Relaxed point defects in Lu6PtI10 (P-1)

Each is one defect in a periodic cell, named by the atoms that it adds and removes. Nearby atoms may have rearranged, and its site needn't be the most stable one. Unless it was free, the lattice is the bulk crystal's, which may come from another functional.

One Lu vacancy (I30Lu17Pt3, charge -3), loosely relaxed in r2SCAN+rVV10:
50
Lattice="-3.8746 -5.8619 -8.8163 -8.6508 -3.2616 8.7716 -9.9282 9.0868 0.0033" pbc="T T T"
Lu -14.813 2.071 -6.591
I -10.127 -2.574 -6.439
I -6.574 -4.583 -5.692
I -12.518 2.514 -4.738
I -16.241 0.737 -4.212
I -8.718 0.651 -4.151
I -4.801 -1.267 -3.156
I -12.197 -1.349 -3.137
I -8.737 -3.321 -2.471
I -11.204 5.777 -2.436
Lu -6.467 1.116 -2.166
I -12.573 -5.142 -1.646
Lu -16.94 -0.518 -1.591
I -7.535 4.005 -1.623
I -15.021 4.061 -1.6
Lu -9.663 -0.65 -1.482
Lu -2.136 -0.639 -1.435
Lu -13.922 -2.24 -0.865
I -18.746 1.999 -0.859
Lu -6.466 -2.412 -0.781
I -11.212 1.95 -0.845
I -3.74 1.997 -0.833
Lu -8.919 6.751 -0.746
Pt -7.492 -0.042 -0.027
Pt -9.946 9.075 0.024
Pt -14.987 -0.052 0.069
Lu -13.54 -6.789 0.731
I -18.703 -2.014 0.701
Lu -15.893 2.317 0.673
Lu -8.582 2.274 0.711
I -11.199 -2.067 0.848
I -3.757 -1.998 0.835
Lu -12.842 0.611 1.396
Lu -5.388 0.605 1.438
I -14.903 -4.056 1.526
Lu -20.324 0.541 1.459
I -7.458 -4.033 1.63
I -9.888 5.049 1.605
Lu -15.996 -1.163 2.122
Lu -8.527 -1.181 2.113
I -11.258 -5.829 2.404
I -13.678 3.294 2.467
I -10.142 1.222 3.148
I -17.655 1.263 3.083
I -13.723 -0.727 4.144
I -6.278 -0.684 4.117
I -9.892 -2.578 4.674
I -15.926 4.563 5.646
I -12.366 2.54 6.343
Lu -7.61 -2.129 6.657

One Lu vacancy (I30Lu17Pt3, charge -2, atomic moments summing to 0.5 μB), loosely relaxed in r2SCAN+rVV10:
50
Lattice="-3.8746 -5.8619 -8.8163 -8.6508 -3.2616 8.7716 -9.9282 9.0868 0.0033" pbc="T T T"
Lu -14.802 2.08 -6.597
I -10.135 -2.583 -6.42
I -6.575 -4.575 -5.694
I -12.493 2.509 -4.753
I -8.717 0.649 -4.157
I -16.204 0.752 -4.175
I -12.25 -1.298 -3.09
I -4.796 -1.269 -3.146
I -8.753 -3.325 -2.463
I -11.201 5.775 -2.441
Lu -6.474 1.105 -2.16
I -12.58 -5.136 -1.637
Lu -16.971 -0.531 -1.626
I -15.034 4.048 -1.601
I -7.537 3.993 -1.63
Lu -9.651 -0.654 -1.479
Lu -2.129 -0.644 -1.436
Lu -13.929 -2.301 -0.857
I -18.733 1.994 -0.864
Lu -6.477 -2.397 -0.778
I -11.243 1.936 -0.829
I -3.74 2 -0.84
Lu -8.921 6.741 -0.749
Pt -7.497 -0.036 -0.021
Pt -9.936 9.066 0.016
Pt -14.987 -0.049 0.056
Lu -13.529 -6.81 0.731
I -18.655 -2.004 0.697
Lu -8.572 2.281 0.711
Lu -15.91 2.356 0.675
I -3.756 -1.998 0.843
I -11.225 -2.055 0.853
Lu -12.825 0.621 1.426
Lu -5.386 0.602 1.439
I -14.919 -4.042 1.535
Lu -20.333 0.549 1.45
I -7.456 -4.036 1.635
I -9.888 5.055 1.61
Lu -15.981 -1.177 2.1
Lu -8.524 -1.178 2.116
I -11.252 -5.825 2.403
I -13.681 3.293 2.458
I -17.61 1.239 3.057
I -10.151 1.222 3.146
I -13.751 -0.714 4.109
I -6.276 -0.686 4.119
I -9.889 -2.58 4.67
I -15.912 4.567 5.652
I -12.364 2.542 6.326
Lu -7.613 -2.128 6.653

One Pt vacancy (I30Lu18Pt2, charge +2), relaxed in r2SCAN+rVV10:
50
Lattice="-3.8746 -5.8619 -8.8163 -8.6508 -3.2616 8.7716 -9.9282 9.0868 0.0033" pbc="T T T"
I -10.058 -2.596 -6.395
Lu -14.934 1.928 -6.413
I -6.419 -4.616 -5.87
I -12.593 2.541 -4.624
I -8.759 0.672 -4.152
I -16.29 0.652 -4.071
I -4.875 -1.309 -3.278
I -12.319 -1.346 -3.142
I -8.746 -3.341 -2.521
I -10.982 5.946 -2.347
Lu -6.467 1.152 -2.206
Lu -13.923 1.1 -2.128
Lu -2.369 -0.688 -1.686
I -12.61 -5.295 -1.558
I -7.435 3.949 -1.613
I -14.971 3.985 -1.622
Lu -9.621 -0.661 -1.521
Lu -17.134 -0.661 -1.408
I -3.567 1.965 -0.874
Lu -14.007 -2.375 -0.771
Lu -6.483 -2.391 -0.84
I -18.719 1.987 -0.804
I -11.203 2.003 -0.846
Lu -9.224 7.591 -0.469
Pt -7.467 -0.026 -0.062
Pt -14.983 -0.01 0.009
Lu -13.225 -7.626 0.414
Lu -8.443 2.34 0.713
I -18.886 -2.001 0.823
I -11.245 -2.039 0.789
I -3.732 -2.022 0.753
Lu -15.965 2.355 0.787
Lu -5.318 0.625 1.361
Lu -12.826 0.626 1.467
I -9.843 5.264 1.505
I -15.015 -3.987 1.556
I -7.478 -4.021 1.569
Lu -20.082 0.655 1.638
Lu -8.529 -1.135 2.074
Lu -15.985 -1.189 2.153
I -11.473 -5.979 2.295
I -13.7 3.308 2.463
I -10.131 1.31 3.089
I -17.573 1.277 3.229
I -6.166 -0.684 4.023
I -13.69 -0.71 4.098
I -9.856 -2.578 4.574
I -16.03 4.586 5.813
I -12.393 2.564 6.341
Lu -7.52 -1.961 6.363

One Pt vacancy (I30Lu18Pt2, charge +4), relaxed in r2SCAN+rVV10:
50
Lattice="-3.8746 -5.8619 -8.8163 -8.6508 -3.2616 8.7716 -9.9282 9.0868 0.0033" pbc="T T T"
Lu -14.832 2.053 -6.737
I -10.05 -2.552 -6.398
I -6.404 -4.634 -5.781
I -12.597 2.534 -4.795
I -16.156 0.716 -4.201
I -8.705 0.669 -4.15
I -12.278 -1.286 -3.182
I -4.891 -1.291 -3.233
I -8.743 -3.321 -2.516
I -11.189 5.755 -2.493
Lu -13.917 1.124 -2.166
Lu -6.466 1.168 -2.165
I -12.54 -5.189 -1.653
Lu -2.385 -0.785 -1.694
I -14.988 3.981 -1.634
I -7.579 4.059 -1.572
Lu -17.094 -0.666 -1.535
Lu -9.62 -0.652 -1.511
Lu -13.97 -2.358 -0.856
I -11.201 1.993 -0.859
Lu -6.51 -2.383 -0.822
I -3.593 1.913 -0.833
I -18.75 1.965 -0.83
Lu -8.989 6.684 -0.773
Pt -14.984 -0.028 -0.034
Pt -7.467 -0.005 -0.016
Lu -13.459 -6.739 0.718
I -11.251 -2.028 0.809
I -3.7 -2.002 0.78
I -18.865 -1.944 0.779
Lu -15.936 2.348 0.771
Lu -8.488 2.328 0.807
I -14.872 -4.099 1.515
Lu -12.83 0.615 1.463
Lu -5.354 0.631 1.481
I -7.452 -4.011 1.589
Lu -20.078 0.754 1.646
I -9.916 5.153 1.601
Lu -15.981 -1.209 2.115
Lu -8.536 -1.155 2.112
I -11.26 -5.777 2.426
I -13.706 3.284 2.469
I -10.173 1.252 3.137
I -17.561 1.252 3.175
I -13.742 -0.711 4.101
I -6.295 -0.748 4.152
I -9.851 -2.574 4.742
I -16.05 4.6 5.73
I -12.402 2.517 6.343
Lu -7.605 -2.068 6.658

One Pt vacancy (I30Lu18Pt2, charge -2, atomic moments summing to 2.1 μB), relaxed in r2SCAN+rVV10:
50
Lattice="-3.8746 -5.8619 -8.8163 -8.6508 -3.2616 8.7716 -9.9282 9.0868 0.0033" pbc="T T T"
Lu -14.749 2.141 -6.83
I -10.085 -2.584 -6.345
I -6.5 -4.597 -5.74
I -12.571 2.534 -4.67
I -16.185 0.666 -4.198
I -8.687 0.667 -4.121
I -12.27 -1.301 -3.154
I -4.741 -1.223 -3.096
I -8.706 -3.292 -2.457
I -11.122 5.859 -2.409
Lu -13.948 1.119 -2.216
Lu -6.414 1.17 -2.117
I -12.583 -5.117 -1.633
I -14.979 4.005 -1.628
I -7.519 4.005 -1.611
Lu -17.128 -0.628 -1.534
Lu -9.585 -0.621 -1.456
Lu -2.002 -0.556 -1.358
I -18.695 1.987 -0.911
I -11.218 1.994 -0.854
Lu -13.976 -2.387 -0.803
Lu -6.415 -2.327 -0.762
I -3.71 2.028 -0.802
Lu -9.038 7.087 -0.624
Pt -14.987 -0.034 -0.062
Pt -7.465 -0.003 0.01
Lu -13.41 -7.118 0.572
I -18.738 -2.065 0.75
Lu -16.039 2.291 0.705
I -11.232 -2.03 0.805
Lu -8.471 2.352 0.755
I -3.754 -2.023 0.85
Lu -20.445 0.525 1.304
Lu -12.868 0.583 1.406
Lu -5.323 0.591 1.482
I -14.93 -4.04 1.56
I -7.469 -4.039 1.574
I -9.87 5.082 1.579
Lu -16.037 -1.207 2.065
Lu -8.505 -1.154 2.164
I -11.322 -5.887 2.351
I -13.746 3.254 2.402
I -17.708 1.189 3.044
I -10.184 1.267 3.1
I -13.764 -0.706 4.069
I -6.267 -0.703 4.144
I -9.882 -2.564 4.617
I -15.952 4.567 5.688
I -12.361 2.546 6.296
Lu -7.703 -2.173 6.778

One Pt vacancy (I30Lu18Pt2, charge -4, atomic moments summing to 2.1 μB), relaxed in r2SCAN+rVV10:
50
Lattice="-3.8746 -5.8619 -8.8163 -8.6508 -3.2616 8.7716 -9.9282 9.0868 0.0033" pbc="T T T"
Lu -14.723 2.207 -6.939
I -10.088 -2.595 -6.339
I -6.555 -4.599 -5.664
I -12.591 2.518 -4.666
I -16.182 0.644 -4.194
I -8.669 0.672 -4.114
I -12.256 -1.288 -3.151
I -4.726 -1.211 -3.072
I -8.696 -3.279 -2.44
I -11.175 5.809 -2.425
Lu -13.963 1.114 -2.238
Lu -6.398 1.17 -2.092
I -12.573 -5.062 -1.65
I -14.988 4.011 -1.614
I -7.533 4.012 -1.618
Lu -17.179 -0.623 -1.51
Lu -9.574 -0.616 -1.439
Lu -1.903 -0.529 -1.273
I -18.689 2.009 -0.917
I -11.219 1.982 -0.865
Lu -13.975 -2.397 -0.82
I -3.748 2.065 -0.818
Lu -6.396 -2.299 -0.741
Lu -9.009 7.032 -0.676
Pt -14.982 -0.042 -0.077
Pt -7.466 0.006 0.024
Lu -13.439 -7.063 0.622
Lu -16.053 2.263 0.688
I -18.703 -2.099 0.764
I -11.232 -2.015 0.812
Lu -8.477 2.362 0.765
I -3.763 -2.048 0.865
Lu -20.545 0.497 1.224
Lu -12.874 0.584 1.385
Lu -5.271 0.588 1.457
I -14.917 -4.047 1.562
I -7.462 -4.046 1.562
I -9.879 5.027 1.594
Lu -16.051 -1.206 2.036
Lu -8.49 -1.149 2.185
I -11.276 -5.842 2.378
I -13.756 3.243 2.391
I -17.722 1.175 3.021
I -10.195 1.254 3.102
I -13.781 -0.709 4.057
I -6.269 -0.681 4.141
I -9.862 -2.553 4.614
I -15.893 4.569 5.61
I -12.364 2.559 6.287
Lu -7.73 -2.244 6.885

One Pt vacancy (I30Lu18Pt2, charge +1, atomic moments summing to 0.5 μB), loosely relaxed in r2SCAN+rVV10:
50
Lattice="-3.8746 -5.8619 -8.8163 -8.6508 -3.2616 8.7716 -9.9282 9.0868 0.0033" pbc="T T T"
Lu -14.907 1.952 -6.468
I -10.059 -2.597 -6.396
I -6.426 -4.623 -5.862
I -12.585 2.541 -4.616
I -8.762 0.673 -4.152
I -16.266 0.649 -4.098
I -4.856 -1.296 -3.253
I -12.317 -1.343 -3.134
I -8.741 -3.334 -2.518
I -10.981 5.937 -2.346
Lu -6.465 1.156 -2.2
Lu -13.937 1.103 -2.128
I -12.617 -5.293 -1.553
Lu -2.316 -0.679 -1.645
I -14.975 3.995 -1.632
I -7.434 3.96 -1.627
Lu -9.609 -0.654 -1.504
Lu -17.127 -0.638 -1.423
I -3.572 1.96 -0.863
Lu -14.015 -2.372 -0.755
Lu -6.473 -2.382 -0.822
I -18.704 2.015 -0.824
I -11.206 2.002 -0.847
Lu -9.23 7.615 -0.469
Pt -7.463 -0.025 -0.058
Pt -14.99 -0.014 0.009
Lu -13.219 -7.651 0.415
Lu -8.434 2.336 0.698
I -18.877 -1.991 0.805
I -11.245 -2.041 0.795
I -3.745 -2.046 0.772
Lu -15.978 2.346 0.766
Lu -5.325 0.608 1.368
Lu -12.843 0.617 1.454
I -9.831 5.259 1.501
I -15.013 -3.992 1.571
I -7.474 -4.028 1.577
Lu -20.135 0.645 1.592
Lu -8.516 -1.14 2.083
Lu -15.989 -1.192 2.153
I -11.47 -5.971 2.295
I -13.714 3.301 2.458
I -10.134 1.31 3.081
I -17.598 1.266 3.2
I -6.176 -0.686 4.043
I -13.691 -0.709 4.102
I -9.864 -2.576 4.568
I -16.025 4.585 5.808
I -12.395 2.564 6.345
Lu -7.538 -1.987 6.415

One Pt vacancy (I30Lu18Pt2, charge +3, atomic moments summing to 0.4 μB), relaxed in r2SCAN+rVV10:
50
Lattice="-3.8746 -5.8619 -8.8163 -8.6508 -3.2616 8.7716 -9.9282 9.0868 0.0033" pbc="T T T"
Lu -14.75 2.083 -6.772
I -10.061 -2.582 -6.391
I -6.414 -4.624 -5.778
I -12.573 2.55 -4.765
I -16.169 0.713 -4.18
I -8.685 0.688 -4.129
I -12.276 -1.287 -3.185
I -4.746 -1.263 -3.151
I -8.717 -3.319 -2.508
I -11.179 5.807 -2.43
Lu -13.909 1.118 -2.19
Lu -6.423 1.135 -2.165
I -12.535 -5.134 -1.682
I -15.014 3.958 -1.61
I -7.548 4.006 -1.57
Lu -9.617 -0.666 -1.512
Lu -17.123 -0.644 -1.541
Lu -2.155 -0.646 -1.507
Lu -13.964 -2.355 -0.858
I -18.769 1.965 -0.858
I -11.2 1.98 -0.856
Lu -6.462 -2.368 -0.837
I -3.655 1.978 -0.841
Lu -8.972 6.7 -0.711
Pt -14.984 -0.019 -0.041
Pt -7.466 -0.017 -0.01
Lu -13.47 -6.751 0.665
I -18.799 -2.011 0.781
I -11.252 -2.012 0.804
I -3.68 -1.998 0.802
Lu -15.99 2.327 0.787
Lu -8.49 2.32 0.809
Lu -20.307 0.614 1.449
I -14.902 -4.046 1.52
Lu -12.834 0.632 1.459
Lu -5.322 0.612 1.484
I -7.435 -3.993 1.563
I -9.921 5.094 1.631
Lu -16.03 -1.171 2.114
Lu -8.544 -1.152 2.135
I -11.258 -5.833 2.37
I -13.736 3.283 2.46
I -17.709 1.227 3.099
I -10.174 1.251 3.138
I -13.767 -0.725 4.077
I -6.284 -0.741 4.13
I -9.875 -2.583 4.711
I -16.038 4.588 5.729
I -12.394 2.547 6.34
Lu -7.686 -2.1 6.694

One Pt vacancy (I30Lu18Pt2, charge -1, atomic moments summing to 1.6 μB), relaxed in r2SCAN+rVV10:
50
Lattice="-3.8746 -5.8619 -8.8163 -8.6508 -3.2616 8.7716 -9.9282 9.0868 0.0033" pbc="T T T"
Lu -14.723 2.063 -6.558
I -10.067 -2.597 -6.368
I -6.461 -4.613 -5.811
I -12.506 2.531 -4.552
I -16.206 0.66 -4.16
I -8.719 0.66 -4.127
I -4.799 -1.273 -3.194
I -12.295 -1.331 -3.135
I -8.711 -3.319 -2.484
I -11.067 5.892 -2.341
Lu -13.949 1.102 -2.16
Lu -6.407 1.162 -2.162
I -12.606 -5.207 -1.57
Lu -2.137 -0.545 -1.6
I -14.981 3.996 -1.624
I -7.458 3.953 -1.645
Lu -17.139 -0.625 -1.478
Lu -9.587 -0.644 -1.482
Lu -14.004 -2.392 -0.77
Lu -6.427 -2.347 -0.784
I -18.741 1.972 -0.83
I -11.209 1.988 -0.842
I -3.65 2.011 -0.817
Lu -9.189 7.478 -0.524
Pt -14.997 -0.03 -0.022
Pt -7.454 -0.007 -0.034
Lu -13.264 -7.51 0.473
Lu -16.021 2.31 0.735
Lu -8.442 2.356 0.713
I -18.801 -2.048 0.759
I -11.244 -2.022 0.796
I -3.708 -2.003 0.778
Lu -12.87 0.608 1.434
Lu -5.314 0.59 1.423
Lu -20.308 0.513 1.545
I -9.842 5.172 1.513
I -14.987 -3.985 1.588
I -7.471 -4.033 1.573
Lu -16.045 -1.196 2.11
Lu -8.502 -1.134 2.104
I -11.385 -5.93 2.293
I -13.741 3.285 2.437
I -17.65 1.241 3.146
I -10.155 1.299 3.081
I -13.73 -0.701 4.075
I -6.246 -0.689 4.107
I -9.943 -2.565 4.492
I -15.994 4.575 5.761
I -12.382 2.563 6.311
Lu -7.726 -2.096 6.504

One Pt vacancy (I30Lu18Pt2, charge -3, atomic moments summing to 2.7 μB), relaxed in r2SCAN+rVV10:
50
Lattice="-3.8746 -5.8619 -8.8163 -8.6508 -3.2616 8.7716 -9.9282 9.0868 0.0033" pbc="T T T"
Lu -14.746 2.157 -6.869
I -10.071 -2.595 -6.34
I -6.504 -4.59 -5.721
I -12.582 2.526 -4.651
I -16.193 0.654 -4.196
I -8.68 0.674 -4.111
I -12.266 -1.31 -3.147
I -4.721 -1.224 -3.076
I -8.694 -3.28 -2.454
I -11.11 5.852 -2.422
Lu -13.959 1.108 -2.228
Lu -6.394 1.162 -2.109
I -12.604 -5.106 -1.624
I -14.978 4.003 -1.627
I -7.509 3.983 -1.618
Lu -17.171 -0.618 -1.513
Lu -9.579 -0.617 -1.444
Lu -1.965 -0.546 -1.319
I -18.69 2.016 -0.918
I -11.217 1.991 -0.859
Lu -13.996 -2.386 -0.811
I -3.708 2.052 -0.809
Lu -6.401 -2.322 -0.746
Lu -9.051 7.138 -0.614
Pt -14.995 -0.032 -0.066
Pt -7.456 -0.004 0.012
Lu -13.4 -7.172 0.563
Lu -16.05 2.286 0.694
I -18.742 -2.085 0.755
I -11.234 -2.024 0.807
Lu -8.455 2.348 0.761
I -3.76 -2.051 0.865
Lu -20.482 0.514 1.267
Lu -12.872 0.584 1.39
Lu -5.28 0.584 1.458
I -14.942 -4.02 1.567
I -7.473 -4.039 1.574
I -9.847 5.07 1.569
Lu -16.055 -1.199 2.055
Lu -8.493 -1.143 2.175
I -11.339 -5.883 2.367
I -13.756 3.245 2.401
I -17.729 1.188 3.027
I -10.186 1.276 3.097
I -13.769 -0.708 4.056
I -6.258 -0.691 4.14
I -9.869 -2.558 4.597
I -15.948 4.557 5.67
I -12.377 2.561 6.287
Lu -7.704 -2.191 6.816

One Pt vacancy (I30Lu18Pt2, charge -5, atomic moments summing to 1.6 μB), relaxed in r2SCAN+rVV10:
50
Lattice="-3.8746 -5.8619 -8.8163 -8.6508 -3.2616 8.7716 -9.9282 9.0868 0.0033" pbc="T T T"
Lu -14.731 2.233 -6.943
I -10.067 -2.607 -6.339
I -6.554 -4.592 -5.627
I -12.596 2.528 -4.666
I -16.199 0.649 -4.192
I -8.675 0.683 -4.102
I -12.26 -1.291 -3.159
I -4.722 -1.221 -3.108
I -8.694 -3.274 -2.437
I -11.197 5.806 -2.412
Lu -13.977 1.111 -2.251
Lu -6.373 1.162 -2.082
I -12.579 -5.072 -1.638
I -14.974 4.006 -1.607
I -7.541 4.006 -1.626
Lu -17.23 -0.606 -1.489
Lu -9.569 -0.613 -1.43
Lu -1.946 -0.525 -1.284
I -18.7 2.031 -0.918
I -11.219 1.982 -0.863
Lu -13.988 -2.401 -0.822
I -3.734 2.083 -0.821
Lu -6.367 -2.291 -0.745
Lu -9.012 7.068 -0.695
Pt -14.99 -0.042 -0.085
Pt -7.459 0.004 0.031
Lu -13.439 -7.101 0.642
Lu -16.083 2.254 0.692
I -18.716 -2.113 0.771
I -11.232 -2.015 0.81
Lu -8.461 2.362 0.767
I -3.75 -2.066 0.862
Lu -20.505 0.493 1.229
Lu -12.882 0.58 1.376
Lu -5.219 0.571 1.436
I -14.909 -4.039 1.573
I -7.477 -4.041 1.556
I -9.869 5.035 1.579
Lu -16.074 -1.195 2.033
Lu -8.477 -1.147 2.196
I -11.253 -5.84 2.36
I -13.758 3.238 2.389
I -17.727 1.186 3.056
I -10.191 1.256 3.105
I -13.77 -0.715 4.052
I -6.256 -0.682 4.138
I -9.858 -2.56 4.611
I -15.894 4.555 5.576
I -12.384 2.57 6.29
Lu -7.722 -2.269 6.888

One I vacancy (I29Lu18Pt3, charge -1), relaxed in r2SCAN+rVV10:
50
Lattice="-3.8746 -5.8619 -8.8163 -8.6508 -3.2616 8.7716 -9.9282 9.0868 0.0033" pbc="T T T"
Lu -14.849 2.089 -6.679
I -10.102 -2.588 -6.41
I -6.597 -4.614 -5.696
I -12.587 2.588 -4.705
I -16.184 0.659 -4.155
I -8.727 0.658 -4.169
I -12.308 -1.249 -3.25
I -4.846 -1.299 -3.136
I -11.183 5.836 -2.496
I -8.857 -3.306 -2.446
Lu -13.907 1.139 -2.161
Lu -6.528 1.102 -2.177
I -12.481 -5.101 -1.615
I -15.044 3.999 -1.64
I -7.507 4.021 -1.621
Lu -16.989 -0.693 -1.466
Lu -2.145 -0.603 -1.467
Lu -9.842 -0.673 -1.327
I -18.648 1.941 -0.879
I -11.212 2.14 -0.933
Lu -6.579 -2.369 -0.794
I -3.78 1.983 -0.812
Lu -8.903 6.764 -0.792
Lu -13.688 -2.295 -0.698
Pt -14.883 -0.027 -0.003
Pt -7.576 -0.027 -0.037
Lu -13.537 -6.778 0.719
Lu -8.529 2.327 0.737
I -18.693 -2.042 0.794
I -3.781 -2.028 0.814
Lu -15.883 2.304 0.784
Lu -12.629 0.465 1.363
Lu -20.303 0.594 1.395
Lu -5.461 0.551 1.451
I -14.844 -4.036 1.587
I -7.446 -4.044 1.605
I -9.87 5.101 1.588
Lu -8.82 -1.184 1.986
Lu -15.922 -1.178 2.144
I -11.232 -5.813 2.379
I -13.589 3.22 2.401
I -17.616 1.227 3.103
I -10.133 1.313 3.168
I -13.697 -0.701 4.127
I -6.399 -0.723 4.067
I -9.956 -2.552 4.645
I -15.845 4.564 5.64
I -12.196 2.534 6.409
Lu -7.619 -2.124 6.601
Pt -8.65 -3.255 8.762

One I vacancy (I29Lu18Pt3, charge -3, atomic moments summing to 1 μB), relaxed in r2SCAN+rVV10:
50
Lattice="-3.8746 -5.8619 -8.8163 -8.6508 -3.2616 8.7716 -9.9282 9.0868 0.0033" pbc="T T T"
Lu -14.866 2.088 -6.681
I -10.167 -2.618 -6.46
I -6.611 -4.617 -5.699
I -12.577 2.55 -4.739
I -8.708 0.63 -4.224
I -16.121 0.658 -4.13
I -12.307 -1.292 -3.348
I -4.846 -1.304 -3.133
I -8.916 -3.291 -2.483
I -11.16 5.896 -2.531
Lu -6.581 1.091 -2.195
Lu -13.773 1.072 -2.085
I -15.066 3.988 -1.661
I -12.472 -5.116 -1.59
I -7.516 4.024 -1.587
Lu -2.153 -0.585 -1.458
Lu -16.926 -0.685 -1.447
Lu -10.065 -0.653 -1.184
I -11.2 2.324 -1.037
I -18.636 1.926 -0.873
Lu -6.668 -2.395 -0.833
I -3.796 1.971 -0.787
Lu -8.889 6.761 -0.778
Lu -13.514 -2.204 -0.635
Pt -7.597 -0.061 -0.072
Pt -14.872 -0.014 0.043
Lu -13.54 -6.788 0.724
Lu -8.668 2.224 0.717
I -18.676 -2.027 0.788
I -3.793 -2.018 0.798
Lu -15.823 2.319 0.802
Lu -12.423 0.45 1.218
Lu -5.531 0.531 1.434
Lu -20.305 0.582 1.391
I -14.807 -4.055 1.586
I -7.439 -4.059 1.604
I -9.894 5.111 1.581
Lu -8.983 -1.154 1.914
Lu -15.843 -1.177 2.176
I -11.221 -5.823 2.375
I -13.552 3.219 2.414
I -17.612 1.218 3.093
I -10.138 1.346 3.273
I -6.433 -0.757 4.047
I -13.707 -0.657 4.192
I -9.957 -2.536 4.67
I -15.84 4.564 5.651
I -12.148 2.541 6.485
Lu -7.61 -2.118 6.615
Pt -8.652 -3.262 8.764

One I vacancy (I29Lu18Pt3, charge -2, atomic moments summing to 0.5 μB), loosely relaxed in r2SCAN+rVV10:
50
Lattice="-3.8746 -5.8619 -8.8163 -8.6508 -3.2616 8.7716 -9.9282 9.0868 0.0033" pbc="T T T"
Lu -14.857 2.088 -6.697
I -10.163 -2.608 -6.433
I -6.597 -4.614 -5.699
I -12.575 2.539 -4.736
I -16.17 0.652 -4.153
I -8.713 0.651 -4.191
I -12.3 -1.244 -3.259
I -4.836 -1.29 -3.122
I -8.881 -3.286 -2.487
I -11.174 5.863 -2.513
Lu -13.887 1.131 -2.156
Lu -6.55 1.107 -2.174
I -15.052 3.99 -1.664
I -12.477 -5.108 -1.593
I -7.527 4.016 -1.592
Lu -2.133 -0.588 -1.46
Lu -16.949 -0.671 -1.43
Lu -9.927 -0.657 -1.233
I -11.248 2.212 -1.009
I -18.64 1.933 -0.876
Lu -6.628 -2.397 -0.816
I -3.786 1.983 -0.793
Lu -8.899 6.764 -0.786
Lu -13.64 -2.274 -0.671
Pt -7.559 -0.059 -0.062
Pt -14.837 -0.018 0.015
Lu -13.532 -6.795 0.719
Lu -8.627 2.223 0.726
I -18.677 -2.034 0.796
I -3.785 -2.021 0.795
Lu -15.852 2.299 0.786
Lu -12.491 0.464 1.322
Lu -20.313 0.586 1.387
Lu -5.498 0.541 1.457
I -7.421 -4.061 1.601
I -14.799 -4.033 1.601
I -9.887 5.093 1.573
Lu -8.937 -1.129 1.929
Lu -15.882 -1.157 2.155
I -11.221 -5.821 2.372
I -13.561 3.217 2.39
I -17.617 1.225 3.089
I -10.133 1.358 3.273
I -6.433 -0.758 4.055
I -13.686 -0.672 4.142
I -9.962 -2.539 4.65
I -15.828 4.561 5.656
I -12.183 2.548 6.45
Lu -7.623 -2.13 6.609
Pt -8.646 -3.262 8.762

One I vacancy (I29Lu18Pt3, charge -4, atomic moments summing to 0.5 μB), relaxed in r2SCAN+rVV10:
50
Lattice="-3.8746 -5.8619 -8.8163 -8.6508 -3.2616 8.7716 -9.9282 9.0868 0.0033" pbc="T T T"
Lu -14.873 2.088 -6.689
I -10.206 -2.625 -6.484
I -6.606 -4.615 -5.687
I -12.561 2.518 -4.761
I -8.706 0.628 -4.233
I -16.108 0.654 -4.123
I -12.293 -1.306 -3.352
I -4.837 -1.306 -3.133
I -8.93 -3.296 -2.475
I -11.157 5.908 -2.549
Lu -6.58 1.095 -2.201
Lu -13.734 1.054 -2.07
I -15.056 3.985 -1.671
I -12.481 -5.116 -1.577
I -7.53 4.02 -1.572
Lu -2.154 -0.581 -1.455
Lu -16.917 -0.674 -1.444
Lu -10.096 -0.61 -1.142
I -11.217 2.354 -1.067
I -18.639 1.922 -0.878
Lu -6.676 -2.413 -0.843
I -3.792 1.974 -0.781
Lu -8.89 6.761 -0.772
Lu -13.505 -2.177 -0.633
Pt -7.55 -0.079 -0.091
Pt -14.879 -0.007 0.057
Lu -13.546 -6.795 0.726
Lu -8.759 2.14 0.712
I -18.673 -2.028 0.783
I -3.792 -2.02 0.797
Lu -15.817 2.325 0.804
Lu -12.334 0.447 1.179
Lu -5.532 0.536 1.445
Lu -20.305 0.58 1.39
I -14.803 -4.054 1.588
I -7.426 -4.071 1.599
I -9.897 5.109 1.579
Lu -9.031 -1.092 1.879
Lu -15.834 -1.165 2.19
I -11.222 -5.819 2.372
I -13.54 3.223 2.398
I -17.617 1.223 3.103
I -10.137 1.35 3.35
I -6.431 -0.758 4.051
I -13.708 -0.66 4.208
I -9.953 -2.534 4.665
I -15.846 4.561 5.645
I -12.165 2.542 6.5
Lu -7.607 -2.115 6.608
Pt -8.65 -3.259 8.76

One interstitial Lu atom (I30Lu19Pt3, charge +3), loosely relaxed in r2SCAN+rVV10:
52
Lattice="-3.8746 -5.8619 -8.8163 -8.6508 -3.2616 8.7716 -9.9282 9.0868 0.0033" pbc="T T T"
Lu -14.654 1.935 -6.699
I -9.972 -2.535 -6.432
I -6.503 -4.681 -5.653
Lu -7.52 -2.004 -4.847
I -12.498 2.567 -4.681
I -16.14 0.644 -4.222
I -8.727 0.687 -4.16
I -4.968 -1.36 -3.285
I -12.182 -1.245 -3.234
I -8.777 -3.344 -2.487
I -11.142 5.766 -2.446
Lu -13.904 1.146 -2.227
Lu -6.41 1.186 -2.111
I -12.517 -5.096 -1.665
I -14.995 4.022 -1.659
Lu -17.053 -0.645 -1.554
I -7.449 3.973 -1.603
Lu -1.995 -0.662 -1.468
Lu -9.665 -0.604 -1.381
Lu -13.868 -2.29 -0.954
I -3.671 1.923 -0.851
I -18.644 1.987 -0.9
I -11.195 2.031 -0.885
Lu -8.814 6.719 -0.809
Lu -6.439 -2.396 -0.68
Pt -14.911 -0.009 -0.077
Pt -22.353 -0.073 -0.044
Pt -7.469 -0.04 -0.015
Lu -13.401 -6.816 0.674
Lu -15.927 2.332 0.723
Lu -8.566 2.268 0.7
I -11.226 -2.055 0.825
I -3.683 -2.051 0.774
I -18.641 -2.041 0.784
Lu -5.317 0.501 1.411
Lu -20.224 0.598 1.429
Lu -12.806 0.627 1.438
I -14.881 -4.076 1.531
I -7.477 -4.053 1.589
I -9.751 5 1.603
Lu -15.975 -1.067 2.066
Lu -8.508 -1.169 2.176
I -11.233 -5.836 2.434
I -13.66 3.287 2.406
I -17.595 1.267 3.12
I -10.123 1.254 3.131
I -13.715 -0.768 4.083
I -6.213 -0.664 4.101
I -9.865 -2.58 4.657
I -15.838 4.568 5.606
I -12.321 2.507 6.368
Lu -7.54 -2.129 6.612
